Relaxed crystal structures

Cu7Si2 (P-3m1), relaxed in r2SCAN:
{"group": "P-3m1", "cell": {"a": 4.033, "c": 7.442}, "sites": [["Cu", "1a", 0, 0, 0], ["Cu", "2c", 0, 0, 0.3296], ["Cu", "2d", "1/3", "2/3", 0.1172], ["Cu", "2d", "1/3", "2/3", 0.4562], ["Si", "2d", "1/3", "2/3", 0.7785]]}

Tb2Cd7 (P-3m1), relaxed in r2SCAN:
{"group": "P-3m1", "cell": {"a": 4.987, "c": 9.491}, "sites": [["Tb", "2d", "1/3", "2/3", 0.214], ["Cd", "1a", 0, 0, 0], ["Cd", "2c", 0, 0, 0.3423], ["Cd", "2d", "1/3", "2/3", 0.5679], ["Cd", "2d", "1/3", "2/3", 0.8923]]}

Li7Hg2 (P-3m1), relaxed in r2SCAN:
{"group": "P-3m1", "cell": {"a": 4.616, "c": 8.487}, "sites": [["Li", "1a", 0, 0, 0], ["Li", "2c", 0, 0, 0.3229], ["Li", "2d", "1/3", "2/3", 0.1064], ["Li", "2d", "1/3", "2/3", 0.436], ["Hg", "2d", "1/3", "2/3", 0.7713]]}

Mg7Hg2 (P-3m1), relaxed in r2SCAN:
{"group": "P-3m1", "cell": {"a": 4.92, "c": 9.188}, "sites": [["Mg", "1a", 0, 0, 0], ["Mg", "2c", 0, 0, 0.334], ["Mg", "2d", "1/3", "2/3", 0.1787], ["Mg", "2d", "1/3", "2/3", 0.536], ["Hg", "2d", "1/3", "2/3", 0.8483]]}

Li5Ga4 (P-3m1), relaxed in r2SCAN:
{"group": "P-3m1", "cell": {"a": 4.327, "c": 8.204}, "sites": [["Li", "1a", 0, 0, 0], ["Li", "2d", "1/3", "2/3", 0.1192], ["Li", "2d", "1/3", "2/3", 0.4467], ["Ga", "2c", 0, 0, 0.3327], ["Ga", "2d", "1/3", "2/3", 0.7767]]}

Li5Zn2Ge2 (P-3m1), relaxed in r2SCAN:
{"group": "P-3m1", "cell": {"a": 4.294, "c": 8.018}, "sites": [["Li", "1a", 0, 0, 0], ["Li", "2d", "1/3", "2/3", 0.116], ["Li", "2d", "1/3", "2/3", 0.4441], ["Zn", "2c", 0, 0, 0.3321], ["Ge", "2d", "1/3", "2/3", 0.7737]]}

Nd2Cd7 (P-3m1), relaxed in r2SCAN:
{"group": "P-3m1", "cell": {"a": 5.048, "c": 9.719}, "sites": [["Nd", "2d", "1/3", "2/3", 0.2143], ["Cd", "1a", 0, 0, 0], ["Cd", "2c", 0, 0, 0.3492], ["Cd", "2d", "1/3", "2/3", 0.5708], ["Cd", "2d", "1/3", "2/3", 0.8948]]}

Nd2Hg7 (P-3m1), relaxed in r2SCAN:
{"group": "P-3m1", "cell": {"a": 5.143, "c": 9.621}, "sites": [["Nd", "2d", "1/3", "2/3", 0.2303], ["Hg", "1a", 0, 0, 0], ["Hg", "2c", 0, 0, 0.3433], ["Hg", "2d", "1/3", "2/3", 0.5769], ["Hg", "2d", "1/3", "2/3", 0.899]]}

Ca2Hg7 (P-3m1), relaxed in r2SCAN:
{"group": "P-3m1", "cell": {"a": 5.122, "c": 9.704}, "sites": [["Ca", "2d", "1/3", "2/3", 0.2323], ["Hg", "1a", 0, 0, 0], ["Hg", "2c", 0, 0, 0.3429], ["Hg", "2d", "1/3", "2/3", 0.5773], ["Hg", "2d", "1/3", "2/3", 0.9014]]}

Mg2Hg7 (P-3m1), relaxed in r2SCAN:
{"group": "P-3m1", "cell": {"a": 3.49, "c": 19.98}, "sites": [["Mg", "2d", "1/3", "2/3", 0.2199], ["Hg", "1a", 0, 0, 0], ["Hg", "2c", 0, 0, 0.3253], ["Hg", "2d", "1/3", "2/3", 0.4419], ["Hg", "2d", "1/3", "2/3", 0.8856]]}
